Relaxed structures: P6/mmm TaB2(10-11) on Pnma MgB4(100)

5 cells of TaB2(10-11) on 2 of MgB4(100), with [4-51-3] along [011]; the film is strained by +1.4% and −2.5% in the plane and +0.6% along its normal. The learned potential PET-MAD placed the film on the substrate, for up to three pairs of terminations. DFT then relaxed up to 6 Å on each side of the interface, with the rest of the substrate held and the rest of the film rigid, and the same atoms of each slab alone.

The interface (188 B, 32 Mg and 30 Ta atoms), relaxed in r2SCAN+rVV10:
250
Lattice="4.3772 7.3931 0 -4.3772 7.3931 0 0 0 48" pbc="T T F"
B 1.09 2.844 7.374
B -2.474 4.247 7.403
B 0.278 4.248 7.404
B 1.903 4.247 7.403
Mg -3.28 6.394 7.371
Mg 1.097 6.394 7.371
B 1.09 10.237 7.374
B 0.278 11.641 7.404
B -1.099 5.044 7.836
B -1.099 12.437 7.836
B -3.282 8.635 7.863
B 1.095 8.635 7.863
B -0.261 0.55 8.624
Mg -1.097 2.72 8.59
B -1.927 7.943 8.622
B -0.261 7.943 8.624
B 2.451 7.943 8.622
Mg -1.097 10.113 8.59
B -1.095 6.383 8.912
B 3.282 6.383 8.912
Mg 1.096 4.648 9.672
B -3.284 8.476 9.689
B 1.093 8.476 9.689
Mg 1.096 12.041 9.672
B -2.444 6.907 9.995
B 0.253 6.909 9.997
B 1.933 6.907 9.995
B 0.253 14.302 9.997
B 1.094 2.531 10.556
B 1.094 9.924 10.556
B -1.096 6.222 10.769
B 3.281 6.222 10.769
B -0.261 3.225 11.28
B -1.928 10.619 11.281
B -0.261 10.618 11.28
B 2.449 10.619 11.281
B -1.094 4.789 11.739
B -1.094 12.182 11.739
Mg -1.094 8.419 11.781
Mg 3.283 8.419 11.781
B 1.094 2.604 12.311
Mg -3.283 6.367 12.269
Mg 1.094 6.367 12.269
B 1.094 9.998 12.311
B -2.443 4.16 12.755
B 0.254 4.16 12.755
B 1.934 4.16 12.755
B 0.254 11.553 12.755
B -3.283 8.52 13.232
B 1.094 8.52 13.232
B -1.094 4.823 13.552
B -1.094 12.216 13.552
B -0.254 0.464 14.029
B -1.934 7.857 14.029
B -0.254 7.857 14.029
B 2.443 7.857 14.029
Mg -1.094 2.671 14.515
B -1.094 6.301 14.473
B 3.283 6.301 14.473
Mg -1.094 10.064 14.515
Mg 1.094 4.722 15.002
B -3.283 8.485 15.045
B 1.094 8.485 15.045
Mg 1.094 12.116 15.002
B -2.443 6.93 15.489
B 0.254 6.929 15.489
B 1.934 6.929 15.489
B 0.254 14.323 15.489
B 1.094 2.57 15.965
B 1.094 9.963 15.965
B -1.094 6.267 16.286
B 3.283 6.267 16.286
B -0.254 3.233 16.762
B -1.934 10.626 16.762
B -0.254 10.626 16.762
B 2.443 10.626 16.762
B -1.094 4.789 17.207
Mg -1.094 8.419 17.249
Mg 3.283 8.419 17.249
B -1.094 12.182 17.207
Mg -3.283 6.367 17.736
Mg 1.094 6.367 17.736
B 1.094 2.604 17.778
B 1.094 9.998 17.778
B -2.443 4.16 18.223
B 0.254 4.16 18.223
B 1.934 4.16 18.223
B 0.254 11.553 18.223
B -3.283 8.52 18.699
B 1.094 8.52 18.699
B -1.094 4.823 19.02
B -1.094 12.216 19.02
B -0.254 0.464 19.496
B -1.934 7.857 19.496
B -0.254 7.857 19.496
B 2.443 7.857 19.496
B -1.094 6.301 19.94
B 3.283 6.301 19.94
Mg -1.094 2.671 19.983
Mg -1.094 10.064 19.983
Mg 1.094 4.722 20.47
B -3.283 8.485 20.512
B 1.094 8.485 20.512
Mg 1.094 12.116 20.47
B -2.443 6.93 20.956
B 0.254 6.929 20.956
B 1.934 6.929 20.956
B 0.254 14.323 20.956
B 1.094 2.57 21.433
B 1.094 9.963 21.433
B -1.094 6.267 21.753
B 3.283 6.267 21.753
B -0.254 3.233 22.23
B -1.934 10.626 22.23
B -0.254 10.626 22.23
B 2.443 10.626 22.23
B -1.094 4.789 22.674
Mg -1.094 8.419 22.716
Mg 3.283 8.419 22.716
B -1.094 12.182 22.674
B 1.092 2.626 23.256
Mg -3.269 6.353 23.275
Mg 1.077 6.374 23.296
B 1.096 10.015 23.257
B -2.442 4.167 23.696
B 0.259 4.188 23.676
B 1.926 4.184 23.676
B 0.257 11.558 23.7
B -3.293 8.549 24.178
B 1.092 8.577 24.216
B -1.092 4.854 24.445
B -1.1 12.23 24.47
B -0.254 0.464 24.974
B -1.945 7.849 24.955
B -0.263 7.888 24.99
B 2.429 7.877 24.996
Mg -0.943 2.732 25.292
B -1.096 6.311 25.308
B 3.272 6.301 25.348
Mg -1.257 10.124 25.351
B -3.27 8.44 26.007
B 1.073 8.459 26.053
Mg 1.091 12.079 26.229
Mg 1.128 4.767 26.332
B -2.461 6.845 26.351
B 0.238 6.883 26.389
B 1.923 6.884 26.384
B 0.259 14.252 26.351
B 1.164 2.498 26.943
B -1.116 6.198 27.147
B 1.09 9.85 27.1
B 3.303 6.196 27.194
B -1.838 3.228 27.497
B -0.196 3.228 27.53
Mg -1.141 8.429 27.609
Mg 3.251 8.439 27.65
B -2.011 10.631 27.907
B -0.198 10.598 27.939
B -0.995 4.688 28.017
B -1.089 12.111 28.073
B 0.236 11.551 29.402
B -1.396 5.629 29.47
B 1.273 7.042 29.623
B -2.226 9.964 29.603
B -0.421 1.081 29.775
Ta 0.94 4.658 29.846
Ta -1.666 3.265 29.856
Ta 3.478 6.208 29.962
Ta 0.072 9.197 30.027
B -3.006 5.337 30.079
B -0.34 6.844 30.08
Ta -2.6 7.646 30.085
B 2.285 8.312 30.117
B 0.56 2.341 30.229
B -1.227 11.215 30.352
B -0.036 3.357 31.628
B -3.543 6.267 31.643
B -0.895 7.773 31.648
B 2.576 4.828 31.666
B 1.731 9.264 31.655
Ta -1.3 5.446 31.997
Ta 1.352 6.902 32.029
Ta 0.468 11.36 32.004
Ta -0.397 1.01 32.067
Ta -2.148 9.864 32.056
B -1.636 3.105 32.334
B 0.974 4.583 32.315
B -2.507 7.513 32.374
B 0.125 8.998 32.369
B -0.769 13.449 32.362
B -2.221 4.081 33.73
B 0.394 5.565 33.733
B 3.027 7.039 33.749
B -0.467 9.997 33.737
B -3.097 8.514 33.753
Ta 0.046 3.217 34.112
Ta 2.664 4.7 34.108
Ta -3.464 6.171 34.092
Ta -0.838 7.652 34.105
Ta 1.799 9.131 34.111
B -0.322 0.868 34.446
B -1.197 5.303 34.446
B 1.429 6.782 34.446
B -2.073 9.739 34.446
B 0.554 11.218 34.446
B -0.899 1.838 35.838
B 1.727 3.317 35.838
B -1.775 6.274 35.838
B 0.851 7.753 35.838
B -0.024 12.189 35.838
Ta -2.135 3.922 36.185
Ta 0.492 5.401 36.185
Ta 3.118 6.88 36.185
Ta -3.01 8.358 36.185
Ta -0.384 9.837 36.185
B 0.131 3.054 36.533
B -3.371 6.012 36.533
B -0.745 7.49 36.533
B 1.882 8.969 36.533
B -1.62 11.926 36.533
B -0.463 4.041 37.919
B 2.164 5.519 37.919
B -3.964 6.998 37.919
B -1.338 8.477 37.919
B 1.288 9.955 37.919
Ta -0.82 1.691 38.259
Ta 1.806 3.169 38.259
Ta -1.696 6.127 38.259
Ta 0.931 7.605 38.259
Ta 0.055 12.041 38.259
B -2.074 3.809 38.604
B 0.552 5.288 38.604
B 3.178 6.766 38.604
B -2.95 8.245 38.604
B -0.324 9.724 38.604
Ta -0.385 3.902 40.248
Ta 2.241 5.381 40.248
Ta -3.887 6.859 40.248
Ta -1.261 8.338 40.248
Ta 1.365 9.816 40.248
B 0.857 1.806 40.289
B -2.645 4.764 40.289
B -0.018 6.242 40.289
B 2.608 7.721 40.289
B -0.894 10.678 40.289
B -0.783 1.629 40.66
B -1.658 6.064 40.66
B 0.968 7.543 40.66
B -2.534 10.5 40.66
B 0.093 11.979 40.66

The strained slab of P6/mmm TaB2(10-11) alone (60 B and 30 Ta atoms), relaxed in r2SCAN+rVV10:
90
Lattice="4.3772 7.3931 0 -4.3772 7.3931 0 0 0 25.6" pbc="T T F"
B -0.426 1.042 7.271
B -1.302 5.478 7.272
B 1.324 6.956 7.271
B -2.176 9.912 7.271
B 0.449 11.393 7.271
B 0.566 2.338 7.582
B -2.937 5.295 7.586
B -0.312 6.776 7.584
B 2.316 8.253 7.575
B -1.185 11.209 7.582
Ta -1.686 3.187 7.697
Ta 0.939 4.666 7.697
Ta 3.565 6.145 7.697
Ta -2.563 7.624 7.697
Ta 0.065 9.103 7.696
B -0.008 3.294 9.339
B 2.618 4.772 9.339
B -3.51 6.251 9.338
B -0.883 7.728 9.336
B 1.742 9.209 9.339
Ta -0.39 0.975 9.691
Ta -1.266 5.41 9.691
Ta 1.361 6.89 9.691
Ta -2.141 9.846 9.691
Ta 0.485 11.325 9.692
B -1.625 3.068 10.016
B 1.002 4.546 10.016
B -2.5 7.503 10.015
B 0.125 8.982 10.015
B -0.749 13.418 10.016
B -2.217 4.07 11.4
B 0.41 5.549 11.4
B 3.037 7.028 11.4
B -3.092 8.507 11.399
B -0.466 9.985 11.4
Ta 0.046 3.209 11.766
Ta 2.673 4.688 11.766
Ta -3.455 6.166 11.766
Ta -0.829 7.645 11.765
Ta 1.797 9.123 11.766
B -0.315 0.854 12.109
B -1.19 5.29 12.109
B 1.436 6.769 12.109
B -2.066 9.726 12.109
B 0.56 11.205 12.109
B -0.893 1.825 13.5
B 1.734 3.304 13.5
B -1.768 6.261 13.5
B 0.858 7.74 13.5
B -0.017 12.175 13.5
Ta -2.128 3.909 13.848
Ta 0.498 5.388 13.848
Ta 3.125 6.866 13.848
Ta -3.003 8.345 13.848
Ta -0.377 9.824 13.848
B 0.137 3.041 14.195
B -3.364 5.999 14.195
B -0.738 7.477 14.195
B 1.888 8.956 14.195
B -1.613 11.913 14.195
B -0.456 4.027 15.582
B 2.171 5.506 15.582
B -3.957 6.985 15.582
B -1.331 8.463 15.582
B 1.295 9.942 15.582
Ta -0.814 1.678 15.921
Ta 1.813 3.156 15.921
Ta -1.689 6.113 15.921
Ta 0.937 7.592 15.921
Ta 0.062 12.028 15.921
B -2.068 3.796 16.266
B 0.559 5.274 16.266
B 3.185 6.753 16.266
B -2.943 8.232 16.266
B -0.317 9.71 16.266
Ta -0.379 3.889 17.91
Ta 2.248 5.367 17.91
Ta -3.88 6.846 17.91
Ta -1.254 8.325 17.91
Ta 1.372 9.803 17.91
B 0.864 1.793 17.951
B -2.638 4.75 17.951
B -0.011 6.229 17.951
B 2.615 7.708 17.951
B -0.887 10.665 17.951
B -0.776 1.615 18.323
B -1.651 6.051 18.323
B 0.975 7.53 18.323
B -2.527 10.487 18.323
B 0.1 11.966 18.323
